Relaxed structures from a DFT study of an O vacancy in amorphous In-Ga-Zn oxide (In:Ga:Zn = 2:1:3)

They can include metastable forms and reference structures, such as a clean host or a free molecule. Learned potentials proposed many of the starting structures, and made any amorphous part.

A periodic cell (Ga12In24O89Zn36), relaxed in r2SCAN:
161
Lattice="12.5641 0 0 0 12.5641 0 0 0 12.5641" pbc="T T T"
In 9.735 1.547 0.079
O 8.517 10.213 0.094
Zn 5.503 7.047 0.194
O 2.777 2.059 0.333
O 3.747 4.895 0.405
Zn 4.026 9.822 0.351
O 10.332 5.58 0.524
O 0.892 6.927 0.472
In 0.261 8.899 0.722
O 5.776 2.252 0.83
O 6.579 5.531 0.786
O 3.874 11.876 0.848
O 0.638 0.332 0.899
Ga 0.899 2.17 0.883
Zn 2.688 6.405 0.855
O 3.93 7.968 0.944
O 11.517 2.519 1.103
O 8.65 3.12 1.153
Zn 1.917 11.54 1.191
O 6.974 8.188 1.298
Ga 11.567 12.298 1.484
In 5.232 4.144 1.667
O 11.605 10.425 1.663
O 9.768 0.23 1.815
O 6.859 11.7 1.774
Zn 8.768 11.153 1.851
Zn 6.57 1.081 2.095
Zn 6.447 9.807 2.125
Ga 10.505 6.094 2.273
O 11.287 7.815 2.311
O 1.537 8.802 2.683
O 1.135 2.695 2.805
Zn 11.752 3.339 2.846
O 2.415 6.086 2.848
In 7.133 6.657 2.846
O 4.653 9.94 2.785
Zn 4.168 11.909 2.76
Ga 8.441 3.566 2.973
O 8.915 5.592 2.958
O 11.929 5.256 3.093
O 5.101 6.368 3.069
In 0.583 6.954 3.147
In 3.706 7.915 3.088
Ga 10.836 9.438 3.091
O 2.222 11.79 3.137
O 6.718 4.214 3.261
O 9.077 9.886 3.315
O 7.858 1.69 3.418
Zn 2.215 4.245 3.419
O 11.818 0.281 3.452
O 4.075 3.557 3.514
Zn 9.893 1.146 3.578
O 5.272 0.6 3.699
O 10.099 3.105 3.899
In 1.133 0.857 4.132
In 1.536 10.072 4.334
Zn 5.321 4.921 4.439
Ga 4.536 2.081 4.545
O 11.848 10.023 4.531
In 7.276 0.148 4.722
O 7.062 7.887 4.686
Zn 4.903 10.193 4.722
O 6.779 10.652 4.809
O 3.352 8.947 4.99
Ga 8.306 9.261 4.967
O 9.846 7.948 5.072
Zn 11.197 11.813 5.104
O 9.367 12.544 5.072
O 0.292 7.453 5.165
O 2.892 1.552 5.286
O 1.619 4.895 5.361
O 1.271 11.648 5.626
O 7.885 5.346 5.735
O 0.067 2.262 5.789
O 5.856 2.518 5.757
Zn 10.897 3.273 5.761
Zn 11.486 8.632 5.927
Ga 0.146 5.845 5.988
O 4.946 5.776 6.032
Ga 9.383 6.399 5.96
Zn 1.783 3.044 6.168
In 7.669 3.43 6.349
O 10.927 5.306 6.268
O 4.425 11.161 6.445
Zn 2.947 12.445 6.521
Zn 3.172 5.563 6.575
In 6.512 6.965 6.642
O 8.489 10.038 6.702
O 7.193 0.247 6.818
O 9.487 2.562 6.86
Zn 9.413 0.518 7.045
O 11.348 12.385 6.982
In 6.564 10.815 7.121
In 3.689 9.239 7.213
O 8.533 7.308 7.416
O 1.613 9.309 7.365
Zn 5.882 1.439 7.522
O 2.831 3.878 7.547
O 5.743 8.806 7.549
Zn 12.433 1.407 7.59
In 0.322 11.041 7.577
O 11.435 9.38 7.668
O 0.446 6.254 7.804
O 1.674 0.249 7.903
O 3.21 7.096 7.936
O 7.119 2.85 8.287
Ga 1.456 7.706 8.271
In 9.388 9.206 8.385
O 12.214 3.659 8.598
In 3.929 2.394 8.71
O 6.258 5.974 8.713
In 11.189 5.527 8.793
Zn 1.454 4.256 8.901
O 9.329 0.76 9.046
O 9.224 4.841 8.961
O 6.469 11.272 9.211
In 9.073 2.794 9.306
O 3.809 9.983 9.305
In 8.188 6.626 9.427
O 10.412 7.514 9.418
O 12.266 1.076 9.548
Zn 6.397 4.16 9.485
In 4.217 6.106 9.604
O 0.188 10.812 9.719
Zn 1.565 0.643 9.808
Zn 11.826 8.994 9.789
O 9.729 10.758 9.845
O 2.234 2.502 9.889
In 5.756 9.156 9.872
Zn 8.156 12.038 9.863
O 4.56 4.025 10.048
O 1.139 8.18 10.024
O 7.775 8.669 9.957
Zn 11.032 12.278 9.993
Zn 4.763 11.794 10.081
O 2.272 5.451 10.268
Zn 12.168 2.781 10.39
In 2.042 10.183 10.441
O 11.801 5.604 10.818
O 2.868 12.189 10.796
O 5.038 7.466 10.904
O 5.068 1.063 10.99
O 7.434 3.41 11.011
O 10.282 2.933 11.117
Zn 0.904 6.517 11.143
In 2.843 3.723 11.52
O 8.528 6.633 11.514
Zn 10.55 6.982 11.52
O 5.441 10.405 11.648
O 7.815 0.56 11.712
Ga 6.535 1.941 11.729
O 11.315 8.812 11.778
Zn 10.228 10.468 11.802
O 0.713 3.43 12.005
Zn 7.994 8.439 12.098
O 10.847 12.328 12.053
Ga 3.685 0.666 12.188
Zn 6.932 11.428 12.343
Zn 11.516 4.238 12.38
In 8.333 4.774 12.491
O 1.926 9.989 12.535

A periodic cell (Ga12In24O89Zn36), relaxed in HSE06:
161
Lattice="12.5641 0 0 0 12.5641 0 0 0 12.5641" pbc="T T T"
In 9.744 1.551 0.08
O 8.522 10.207 0.094
Zn 5.498 7.058 0.209
O 2.767 2.046 0.31
Zn 4.011 9.82 0.328
O 3.722 4.863 0.437
O 10.312 5.574 0.519
O 0.908 6.948 0.469
In 0.264 8.902 0.714
O 5.792 2.253 0.84
O 6.562 5.525 0.782
O 3.862 11.873 0.839
O 0.629 0.335 0.899
Ga 0.894 2.17 0.875
Zn 2.694 6.404 0.88
O 3.927 7.976 0.96
O 11.516 2.519 1.095
O 8.653 3.124 1.144
Zn 1.911 11.547 1.184
O 6.973 8.184 1.307
Ga 11.566 12.298 1.486
In 5.239 4.132 1.661
O 11.612 10.425 1.659
O 9.774 0.231 1.81
Zn 8.776 11.149 1.849
O 6.866 11.688 1.776
Zn 6.57 1.069 2.107
Zn 6.444 9.801 2.146
Ga 10.5 6.096 2.261
O 11.284 7.814 2.313
O 1.525 8.805 2.686
Zn 4.165 11.908 2.748
O 1.137 2.692 2.797
Zn 11.753 3.346 2.833
O 4.655 9.944 2.81
O 8.904 5.602 2.935
O 2.407 6.104 2.866
In 7.13 6.662 2.852
Ga 8.436 3.565 2.962
O 11.932 5.265 3.057
O 5.105 6.4 3.08
In 3.699 7.927 3.096
Ga 10.843 9.439 3.083
O 2.219 11.797 3.133
O 6.718 4.222 3.248
In 0.574 6.962 3.151
O 9.087 9.883 3.321
O 7.851 1.686 3.429
Zn 2.222 4.251 3.414
O 11.825 0.285 3.452
O 4.084 3.559 3.516
Zn 9.885 1.148 3.574
O 5.269 0.596 3.704
O 10.096 3.108 3.881
In 1.135 0.857 4.118
In 1.539 10.081 4.317
Zn 5.314 4.938 4.426
Ga 4.543 2.082 4.545
O 11.852 10.017 4.521
In 7.283 0.143 4.731
O 7.073 7.881 4.693
Zn 4.912 10.181 4.741
O 6.788 10.654 4.82
O 3.339 8.951 4.988
Ga 8.314 9.252 4.975
O 9.839 7.943 5.093
Zn 11.2 11.811 5.095
O 9.366 12.546 5.068
O 0.283 7.439 5.159
O 2.89 1.552 5.27
O 1.617 4.897 5.368
O 1.262 11.639 5.611
O 7.891 5.338 5.746
O 0.062 2.262 5.797
O 5.861 2.522 5.755
Zn 10.885 3.28 5.756
Zn 11.488 8.63 5.918
Ga 0.148 5.845 6
O 4.962 5.773 6.039
Ga 9.381 6.393 5.973
Zn 1.782 3.047 6.156
O 10.929 5.307 6.257
In 7.658 3.437 6.361
O 4.424 11.148 6.456
Zn 2.939 12.436 6.499
Zn 3.188 5.561 6.585
In 6.516 6.965 6.648
O 8.477 10.016 6.715
O 7.181 0.233 6.812
O 9.469 2.568 6.841
Zn 9.421 0.53 7.038
O 11.349 12.355 6.978
In 6.566 10.805 7.123
In 3.689 9.242 7.223
O 8.525 7.296 7.424
O 1.626 9.305 7.376
Zn 5.892 1.442 7.526
O 2.822 3.878 7.546
O 5.733 8.803 7.54
Zn 12.447 1.358 7.565
In 0.321 11.021 7.572
O 11.434 9.372 7.666
O 0.432 6.275 7.806
O 1.671 0.217 7.889
O 3.213 7.088 7.952
O 7.126 2.863 8.294
Ga 1.465 7.705 8.277
In 9.392 9.2 8.385
O 12.223 3.7 8.623
In 3.93 2.424 8.707
O 6.263 5.979 8.734
In 11.195 5.537 8.819
Zn 1.467 4.267 8.912
O 9.325 0.78 9.04
O 9.238 4.844 8.984
O 6.473 11.264 9.203
In 9.067 2.804 9.314
O 3.81 9.963 9.316
In 8.191 6.627 9.429
O 10.404 7.518 9.416
O 12.276 1.075 9.525
Zn 6.393 4.162 9.498
In 4.223 6.114 9.619
O 0.201 10.809 9.706
Zn 1.58 0.649 9.782
Zn 11.829 8.997 9.791
O 9.733 10.758 9.832
O 2.247 2.506 9.89
In 5.757 9.153 9.872
Zn 8.164 12.044 9.851
O 4.552 4.039 10.05
O 1.141 8.188 10.02
O 7.766 8.663 9.951
Zn 11.032 12.292 9.992
Zn 4.772 11.787 10.084
O 2.286 5.457 10.287
Zn 12.168 2.772 10.376
In 2.04 10.186 10.43
O 11.802 5.626 10.831
O 2.872 12.183 10.781
O 5.041 7.471 10.909
O 5.083 1.047 11.012
O 7.431 3.411 11.024
O 10.285 2.916 11.111
Zn 0.909 6.529 11.145
In 2.832 3.723 11.526
O 8.52 6.63 11.512
Zn 10.541 6.986 11.524
O 5.449 10.396 11.645
O 7.82 0.559 11.714
Ga 6.544 1.935 11.741
O 11.319 8.816 11.781
Zn 10.224 10.473 11.792
O 0.708 3.424 12.001
O 10.841 12.336 12.049
Zn 7.986 8.438 12.099
Ga 3.678 0.657 12.174
Zn 11.504 4.235 12.366
Zn 6.937 11.423 12.35
In 8.316 4.782 12.502
O 1.917 9.993 12.518

A periodic cell (Ga12In24O89Zn36), relaxed in r2SCAN:
161
Lattice="12.5641 0 0 0 12.5641 0 0 0 12.5641" pbc="T T T"
Zn 5.279 6.764 0.025
In 9.731 1.546 0.101
O 8.561 10.164 0.111
O 2.757 2.074 0.284
O 3.853 5.004 0.317
O 0.841 6.907 0.432
Zn 4.16 9.725 0.509
O 10.168 5.614 0.688
In 0.29 8.899 0.73
O 3.949 11.904 0.725
O 0.643 0.338 0.829
O 6.597 5.587 0.826
Zn 2.608 6.386 0.841
Ga 0.886 2.185 0.882
O 5.764 2.33 0.851
O 3.954 7.838 0.978
O 11.503 2.542 1.103
Zn 1.965 11.568 1.091
O 8.656 3.128 1.168
Ga 11.598 12.256 1.442
O 7.168 8.232 1.722
O 11.633 10.399 1.671
O 9.814 0.222 1.808
In 5.219 4.237 1.781
Zn 8.823 11.131 1.812
O 6.902 11.692 1.829
Zn 6.448 1.025 2.04
O 11.319 7.818 2.338
Ga 10.472 6.132 2.422
Zn 6.564 9.843 2.502
O 1.562 8.755 2.652
O 4.599 9.899 2.703
Zn 4.164 11.873 2.66
O 1.133 2.665 2.799
O 2.396 6.012 2.811
Zn 11.768 3.329 2.861
Ga 8.407 3.263 3.015
In 7.117 6.563 2.957
O 2.227 11.782 3.047
O 11.939 5.239 3.097
O 5.096 6.154 3.15
In 3.77 7.764 3.108
In 0.601 6.939 3.153
Ga 10.884 9.42 3.163
O 7.802 1.535 3.348
O 6.92 4.295 3.282
O 11.863 0.225 3.437
O 4.097 3.465 3.439
Zn 2.255 4.186 3.423
O 9.168 10.004 3.367
Zn 9.999 1.068 3.574
O 9.092 5.946 3.609
O 5.247 0.496 3.705
O 10.093 3.026 3.885
In 1.151 0.8 4.143
In 1.601 10.072 4.273
Ga 4.451 1.969 4.492
O 11.966 10.031 4.547
O 6.771 10.473 4.538
In 7.359 12.501 4.587
Zn 5.585 4.518 4.739
Zn 4.821 10.207 4.672
O 7.211 7.741 4.786
O 3.364 8.868 4.949
Ga 8.356 9.237 4.945
O 9.991 8.154 5.071
Zn 11.229 11.77 5.122
O 9.421 12.531 5.064
O 0.352 7.42 5.177
O 2.82 1.536 5.269
O 1.646 4.861 5.359
Ga 9.405 6.438 5.492
O 1.396 11.623 5.625
O 5.583 2.722 5.692
O 0.039 2.268 5.795
Zn 10.879 3.265 5.758
Ga 0.142 5.797 5.961
O 4.998 5.801 5.993
Zn 11.642 8.656 5.984
O 10.912 5.305 6.111
Zn 1.77 3.011 6.177
O 4.448 11.099 6.381
Zn 3.212 5.541 6.469
Zn 3.049 12.542 6.646
O 7.233 0.145 6.663
In 8.109 4.079 6.733
In 6.456 7.053 6.695
O 8.381 10.002 6.671
Zn 9.386 0.546 7.026
O 11.334 12.353 6.993
O 9.646 2.567 7.075
O 8.53 6.968 7.128
Zn 6.151 1.623 7.184
In 3.646 9.225 7.171
In 6.5 10.811 7.19
O 1.583 9.294 7.332
O 2.839 3.878 7.549
O 5.666 8.823 7.518
Zn 12.336 1.434 7.592
In 0.38 11.089 7.561
O 11.457 9.407 7.718
O 0.386 6.243 7.79
O 1.587 0.331 7.887
O 3.158 7.069 7.852
O 4.493 0.829 7.972
Ga 1.415 7.693 8.238
O 7.118 2.894 8.283
In 9.396 9.257 8.321
O 12.166 3.731 8.655
O 6.25 5.978 8.707
In 3.873 2.542 8.838
In 11.11 5.554 8.784
Zn 1.408 4.313 8.863
O 9.12 4.802 8.883
O 9.241 0.69 9.06
In 9.097 2.721 9.347
O 10.313 7.501 9.346
O 3.819 10.048 9.271
O 6.391 11.29 9.282
In 8.187 6.688 9.366
Zn 6.431 4.2 9.516
In 4.167 6.13 9.499
O 7.702 8.696 9.523
Zn 4.582 12.112 9.515
O 12.166 1.148 9.563
O 0.254 10.873 9.716
Zn 1.458 0.663 9.8
Zn 11.84 9.07 9.77
O 9.73 10.739 9.848
O 2.136 2.557 9.937
Zn 8.104 11.991 9.931
O 4.565 4.088 10.047
O 1.12 8.185 9.988
In 5.737 9.232 9.958
Zn 10.985 12.29 9.978
O 2.228 5.477 10.248
Zn 12.166 2.851 10.444
In 2.089 10.194 10.456
O 2.871 12.248 10.689
O 4.947 7.458 10.825
O 5.007 1.261 10.868
O 11.645 5.652 10.877
O 7.427 3.433 11.037
Zn 0.809 6.526 11.098
O 10.25 2.967 11.153
O 8.432 6.755 11.521
Zn 10.438 7.075 11.524
In 2.791 3.789 11.555
Ga 6.492 1.972 11.743
O 11.356 8.817 11.735
O 7.731 0.547 11.759
Zn 10.228 10.437 11.787
O 5.76 9.943 11.957
O 10.822 12.319 12.04
Ga 3.681 0.7 12.075
O 0.679 3.537 12.071
Zn 6.933 11.375 12.412
Zn 11.444 4.312 12.468
In 8.296 4.793 12.486
Zn 7.821 8.386 12.493
O 1.991 9.961 12.534

A periodic cell (Ga12In24O89Zn36), relaxed in HSE06:
161
Lattice="12.5641 0 0 0 12.5641 0 0 0 12.5641" pbc="T T T"
Zn 5.258 6.765 0.044
In 9.739 1.56 0.108
O 8.56 10.153 0.116
O 2.744 2.072 0.266
O 3.835 4.991 0.333
O 0.847 6.931 0.422
Zn 4.144 9.735 0.505
O 10.141 5.606 0.689
In 0.288 8.905 0.719
O 3.921 11.917 0.735
O 0.631 0.349 0.836
O 6.593 5.589 0.825
Ga 0.881 2.194 0.882
O 5.78 2.347 0.875
Zn 2.602 6.39 0.862
O 3.936 7.853 0.982
O 11.502 2.55 1.098
Zn 1.951 11.578 1.09
O 8.656 3.129 1.164
Ga 11.594 12.263 1.446
O 7.173 8.228 1.735
O 11.628 10.403 1.656
O 9.819 0.229 1.806
In 5.22 4.256 1.798
Zn 8.825 11.138 1.818
O 6.907 11.685 1.831
Zn 6.439 1.018 2.057
O 11.308 7.824 2.337
Ga 10.462 6.141 2.409
Zn 6.565 9.843 2.521
O 1.533 8.765 2.65
O 4.604 9.898 2.721
Zn 4.149 11.861 2.663
O 1.134 2.669 2.795
O 2.379 6.034 2.826
Zn 11.767 3.344 2.852
Ga 8.402 3.252 3.007
In 7.103 6.574 2.978
O 11.935 5.256 3.061
O 5.091 6.179 3.107
In 3.765 7.77 3.106
O 2.213 11.777 3.052
In 0.585 6.953 3.157
Ga 10.889 9.431 3.15
O 6.931 4.306 3.281
O 11.865 0.225 3.442
O 7.794 1.532 3.364
O 4.106 3.464 3.443
Zn 2.268 4.196 3.42
O 9.173 10 3.37
Zn 9.998 1.066 3.577
O 9.087 5.977 3.605
O 5.235 0.49 3.699
O 10.09 3.025 3.872
In 1.148 0.791 4.133
In 1.598 10.072 4.265
Ga 4.436 1.958 4.477
O 11.962 10.027 4.54
O 6.785 10.496 4.554
In 7.36 12.512 4.609
Zn 4.841 10.181 4.694
Zn 5.664 4.446 4.795
O 7.173 7.779 4.77
O 3.354 8.868 4.937
Ga 8.359 9.232 4.952
O 9.982 8.157 5.096
Zn 11.229 11.768 5.122
O 9.419 12.538 5.07
O 0.338 7.417 5.172
O 2.807 1.528 5.251
O 1.642 4.863 5.365
Ga 9.436 6.427 5.471
O 1.386 11.609 5.618
O 5.57 2.665 5.697
O 0.032 2.262 5.8
Zn 10.873 3.263 5.755
Ga 0.147 5.802 5.967
O 5.009 5.779 5.963
Zn 11.638 8.664 5.986
O 10.923 5.298 6.074
Zn 1.762 3.01 6.159
O 4.45 11.09 6.394
Zn 3.229 5.529 6.47
Zn 3.056 12.538 6.637
O 7.231 0.12 6.673
In 8.112 4.056 6.738
In 6.443 7.043 6.666
O 8.382 9.97 6.689
Zn 9.399 0.551 7.032
O 11.34 12.323 6.997
O 9.666 2.565 7.096
O 8.491 6.848 7.069
Zn 6.16 1.603 7.208
In 3.646 9.225 7.176
In 6.507 10.784 7.192
O 1.595 9.283 7.333
O 2.826 3.868 7.543
O 5.655 8.809 7.462
Zn 12.342 1.4 7.576
In 0.398 11.08 7.558
O 11.464 9.411 7.734
O 0.367 6.264 7.787
O 1.595 0.319 7.873
O 3.164 7.05 7.863
O 4.492 0.848 7.996
Ga 1.428 7.685 8.239
O 7.135 2.879 8.3
In 9.41 9.288 8.348
O 12.177 3.765 8.676
O 6.247 5.969 8.707
In 3.849 2.553 8.832
In 11.109 5.557 8.803
Zn 1.42 4.327 8.872
O 9.132 4.802 8.908
O 9.243 0.704 9.069
In 9.106 2.73 9.348
In 8.179 6.685 9.335
O 10.279 7.494 9.312
O 3.831 10.011 9.273
O 6.398 11.281 9.269
O 12.179 1.146 9.549
Zn 6.43 4.188 9.517
In 4.182 6.132 9.51
O 7.682 8.685 9.458
Zn 4.612 12.128 9.534
O 0.306 10.881 9.701
Zn 1.469 0.648 9.784
Zn 11.876 9.104 9.771
O 2.138 2.555 9.945
O 9.726 10.754 9.855
Zn 8.092 12.019 9.938
O 4.557 4.085 10.028
O 1.132 8.188 9.98
In 5.745 9.23 9.974
Zn 10.958 12.332 9.985
O 2.246 5.481 10.259
Zn 12.176 2.844 10.435
In 2.117 10.192 10.452
O 2.891 12.243 10.68
O 4.975 7.448 10.827
O 5.022 1.254 10.902
O 11.648 5.677 10.878
O 10.258 2.95 11.146
O 7.422 3.442 11.056
Zn 0.819 6.535 11.095
O 8.437 6.758 11.504
Zn 10.433 7.093 11.479
In 2.786 3.789 11.559
O 11.358 8.832 11.717
O 7.73 0.548 11.765
Ga 6.499 1.979 11.77
Zn 10.223 10.452 11.79
O 5.701 10.003 11.925
O 10.812 12.336 12.042
Ga 3.678 0.7 12.073
O 0.676 3.542 12.071
Zn 6.927 11.366 12.428
Zn 11.433 4.32 12.456
In 8.28 4.801 12.493
Zn 7.894 8.349 12.546
O 1.971 9.973 12.521
